Relaxed crystal structures

NaLiHfN2 (P3m1), relaxed in r2SCAN:
{"group": "P3m1", "cell": {"a": 3.285, "c": 6.488}, "sites": [["Hf", "1a", 0, 0, 0], ["N", "1b", "1/3", "2/3", 0.2006], ["N", "1c", "2/3", "1/3", 0.835], ["Na", "1b", "1/3", "2/3", 0.6102], ["Li", "1c", "2/3", "1/3", 0.3013]]}

Li24Hf12AsN23 (P31m), relaxed in r2SCAN:
{"group": "P31m", "cell": {"a": 11.322, "c": 5.53}, "sites": [["As", "1a", 0, 0, 0.2863], ["N", "2b", "1/3", "2/3", 0.2159], ["N", "3c", 0.5002, 0, 0.2167], ["N", "6d", 0.1697, 0.3405, 0.2164], ["Hf", "3c", 0.1766, 0, 0.9946], ["Hf", "3c", 0.6663, 0, -0.0056], ["Hf", "6d", 0.5022, 0.1676, 0.0006], ["N", "3c", 0.8304, 0, 0.7926], ["N", "3c", 0.3362, 0, 0.7791], ["N", "6d", 0.5, 0.3326, 0.7785], ["Li", "1a", 0, 0, 0.6792], ["Li", "2b", "1/3", "2/3", 0.6186], ["Li", "3c", 0.5014, 0, 0.6183], ["Li", "6d", 0.1656, 0.3386, 0.6202], ["Li", "3c", 0.8075, 0, 0.398], ["Li", "3c", 0.3357, 0, 0.3781], ["Li", "6d", 0.5012, 0.334, 0.3773]]}

NaLi3Hf2N4 (P3m1), relaxed in r2SCAN:
{"group": "P3m1", "cell": {"a": 3.266, "c": 11.985}, "sites": [["Hf", "1a", 0, 0, 0], ["N", "1b", "1/3", "2/3", 0.1047], ["Li", "1c", "2/3", "1/3", 0.1669], ["Na", "1b", "1/3", "2/3", 0.3386], ["N", "1c", "2/3", "1/3", 0.4534], ["Hf", "1a", 0, 0, 0.5469], ["N", "1b", "1/3", "2/3", 0.6515], ["Li", "1c", "2/3", "1/3", 0.7168], ["Li", "1b", "1/3", "2/3", 0.8237], ["N", "1c", "2/3", "1/3", 0.9053]]}

Li2Mg2Hf3N6 (R-3m), relaxed in r2SCAN:
{"group": "R-3m", "cell": {"a": 3.199, "c": 47.001}, "sites": [["Hf", "3a", 0, 0, 0], ["Hf", "6c", 0, 0, 0.4418], ["Mg", "6c", 0, 0, 0.2791], ["Li", "6c", 0, 0, 0.1529], ["N", "6c", 0, 0, 0.359], ["N", "6c", 0, 0, 0.0828], ["N", "6c", 0, 0, 0.199]]}

Li2Mg2Hf3N6 (P3m1), relaxed in r2SCAN:
{"group": "P3m1", "cell": {"a": 3.248, "c": 16.406}, "sites": [["Hf", "1a", 0, 0, 0], ["N", "1b", "1/3", "2/3", 0.0615], ["Mg", "1b", "1/3", "2/3", 0.1814], ["N", "1c", "2/3", "1/3", 0.2502], ["Hf", "1a", 0, 0, 0.3316], ["N", "1b", "1/3", "2/3", 0.3931], ["Mg", "1b", "1/3", "2/3", 0.513], ["N", "1c", "2/3", "1/3", 0.5817], ["Hf", "1a", 0, 0, 0.6627], ["N", "1b", "1/3", "2/3", 0.728], ["Li", "1c", "2/3", "1/3", 0.7959], ["Li", "1b", "1/3", "2/3", 0.8784], ["N", "1c", "2/3", "1/3", 0.9185]]}

Li2Mg2Hf3N6 (R-3m), relaxed in r2SCAN:
{"group": "R-3m", "cell": {"a": 3.199, "c": 94.001}, "sites": [["Hf", "3a", 0, 0, 0], ["Hf", "3b", 0, 0, 0.5], ["Hf", "6c", 0, 0, 0.2791], ["Hf", "6c", 0, 0, 0.4418], ["Mg", "6c", 0, 0, 0.3605], ["Mg", "6c", 0, 0, 0.0814], ["Li", "6c", 0, 0, 0.2026], ["Li", "6c", 0, 0, 0.1444], ["N", "6c", 0, 0, 0.3205], ["N", "6c", 0, 0, 0.0414], ["N", "6c", 0, 0, 0.4004], ["N", "6c", 0, 0, 0.2377], ["N", "6c", 0, 0, 0.1214], ["N", "6c", 0, 0, 0.1796]]}
